Relaxed crystal structures

WTe2 (P63/mmc), relaxed in HSE06:
{"group": "P6_3/mmc", "cell": {"a": 3.52, "c": 15.216}, "sites": [["W", "2c", "1/3", "2/3", 0.25], ["Te", "4f", "1/3", "2/3", 0.632]]}

W3Te4Se2 (C2/c), relaxed in HSE06:
{"group": "C2/c", "cell": {"a": 10.318, "b": 5.959, "c": 15.325, "beta": 89.77}, "sites": [["W", "4e", 0, 0.3076, 0.25], ["W", "8f", 0.3259, 0.3299, 0.2499], ["Te", "8f", 0.0008, 0.3442, 0.6352], ["Se", "8f", 0.3339, 0.344, 0.645], ["Te", "8f", 0.6673, 0.3445, 0.6268]]}

W3MoTe8 (P63/mmc), relaxed in HSE06:
{"group": "P6_3/mmc", "cell": {"a": 7.038, "c": 15.173}, "sites": [["Mo", "2d", "1/3", "2/3", 0.75], ["W", "6h", 0.1662, 0.3324, 0.25], ["Te", "4f", "1/3", "2/3", 0.1319], ["Te", "12k", 0.1671, 0.3342, 0.6318]]}

WMoTe4 (P-6m2), relaxed in HSE06:
{"group": "P-6m2", "cell": {"a": 3.516, "c": 15.186}, "sites": [["W", "1c", "1/3", "2/3", 0], ["Mo", "1f", "2/3", "1/3", 0.5], ["Te", "2i", "2/3", "1/3", 0.1184], ["Te", "2h", "1/3", "2/3", 0.3824]]}

TlW3Re3Se8 (R3), relaxed in HSE06:
{"group": "R3", "cell": {"a": 9.697, "c": 11.996}, "sites": [["Tl", "3a", 0, 0, 0], ["W", "9b", 0.0095, 0.1609, 0.4075], ["Re", "9b", 0.99, 0.8383, 0.5887], ["Se", "9b", 0.3238, 0.2954, 0.4115], ["Se", "9b", 0.6844, 0.7094, 0.5872], ["Se", "3a", 0, 0, 0.2416], ["Se", "3a", 0, 0, 0.7499]]}

W6MoTe14 (P63/m), relaxed in HSE06:
{"group": "P6_3/m", "cell": {"a": 9.317, "c": 15.172}, "sites": [["Mo", "2c", "1/3", "2/3", 0.25], ["W", "6h", 0.191, 0.2385, 0.25], ["W", "6h", 0.4764, 0.0948, 0.25], ["Te", "4f", "1/3", "2/3", 0.6317], ["Te", "12i", 0.1907, 0.2382, 0.6318], ["Te", "12i", 0.4767, 0.0959, 0.6318]]}

W7MoTe16 (P-6m2), relaxed in HSE06:
{"group": "P-6m2", "cell": {"a": 7.039, "c": 15.177}, "sites": [["Mo", "1e", "2/3", "1/3", 0], ["W", "3j", 0.1662, 0.8338, 0], ["W", "1d", "1/3", "2/3", 0.5], ["W", "3k", 0.8333, 0.1667, 0.5], ["Te", "2h", "1/3", "2/3", 0.1181], ["Te", "6n", 0.8329, 0.1671, 0.1182], ["Te", "2i", "2/3", "1/3", 0.3816], ["Te", "6n", 0.1667, 0.8333, 0.3816]]}

HgW2Re4Se8 (P-1), relaxed in HSE06:
{"group": "P-1", "cell": {"a": 6.873, "b": 6.862, "c": 6.834, "alpha": 89.3, "beta": 90, "gamma": 90}, "sites": [["Hg", "1a", 0, 0, 0], ["W", "2i", 0.4199, 0.5582, 0.2473], ["Re", "2i", 0.2491, 0.4158, 0.56], ["Re", "2i", 0.5647, 0.2484, 0.4212], ["Se", "2i", 0.736, 0.3848, 0.1238], ["Se", "2i", 0.1173, 0.7241, 0.3829], ["Se", "2i", 0.3851, 0.1161, 0.7271], ["Se", "2i", 0.2487, 0.2371, 0.249]]}

W5MoTe12 (P-62m), relaxed in HSE06:
{"group": "P-62m", "cell": {"a": 6.095, "c": 15.184}, "sites": [["Mo", "1a", 0, 0, 0], ["W", "2c", "1/3", "2/3", 0], ["W", "3g", 0.3335, 0, 0.5], ["Te", "6i", 0.3325, 0, 0.118], ["Te", "2e", 0, 0, 0.3818], ["Te", "4h", "1/3", "2/3", 0.3817]]}

W7MoTe16 (Pm), relaxed in HSE06:
{"group": "Pm", "cell": {"a": 6.266, "b": 6.964, "c": 15.758, "beta": 90.02}, "sites": [["Mo", "1a", 0.0882, 0, 0.0006], ["W", "1b", 0.0896, 0.5, 0.0008], ["W", "2c", 0.9429, 0.25, 0.5009], ["W", "1a", 0.5871, 0, 0.4878], ["W", "1b", 0.5871, 0.5, 0.4878], ["W", "2c", 0.4457, 0.2506, 0.9877], ["Te", "1a", 0.192, 0, 0.4024], ["Te", "1b", 0.192, 0.5, 0.4024], ["Te", "2c", 0.84, 0.25, 0.9023], ["Te", "1a", 0.347, 0, 0.8638], ["Te", "1b", 0.3473, 0.5, 0.863], ["Te", "2c", 0.6852, 0.25, 0.3632], ["Te", "1a", 0.6941, 0, 0.086], ["Te", "1b", 0.6949, 0.5, 0.0862], ["Te", "2c", 0.3381, 0.25, 0.5863], ["Te", "1a", 0.8448, 0, 0.6255], ["Te", "1b", 0.8448, 0.5, 0.6255], ["Te", "2c", 0.1884, 0.2492, 0.1248]]}

W7MoTe16 (Pm), relaxed in HSE06:
{"group": "Pm", "cell": {"a": 16.252, "b": 6.945, "c": 6.272, "beta": 102.51}, "sites": [["Mo", "1a", 0, 0, -0.0001], ["W", "1b", 0.0002, 0.5, -0.0014], ["W", "2c", 0.5001, 0.25, -0.0014], ["W", "1a", 0.4874, 0, 0.6351], ["W", "1b", 0.4873, 0.5, 0.6351], ["W", "2c", 0.9874, 0.2506, 0.6348], ["Te", "1a", 0.0854, 0, 0.4408], ["Te", "1b", 0.0856, 0.5, 0.4401], ["Te", "2c", 0.5855, 0.25, 0.4403], ["Te", "1a", 0.402, 0, 0.1934], ["Te", "1b", 0.4019, 0.5, 0.1934], ["Te", "2c", 0.902, 0.2501, 0.1939], ["Te", "1a", 0.6239, 0, 0.9696], ["Te", "1b", 0.6239, 0.5, 0.9696], ["Te", "2c", 0.1234, 0.2492, 0.969], ["Te", "1a", 0.8644, 0, 0.6645], ["Te", "1b", 0.8636, 0.5, 0.664], ["Te", "2c", 0.3636, 0.25, 0.6641]]}
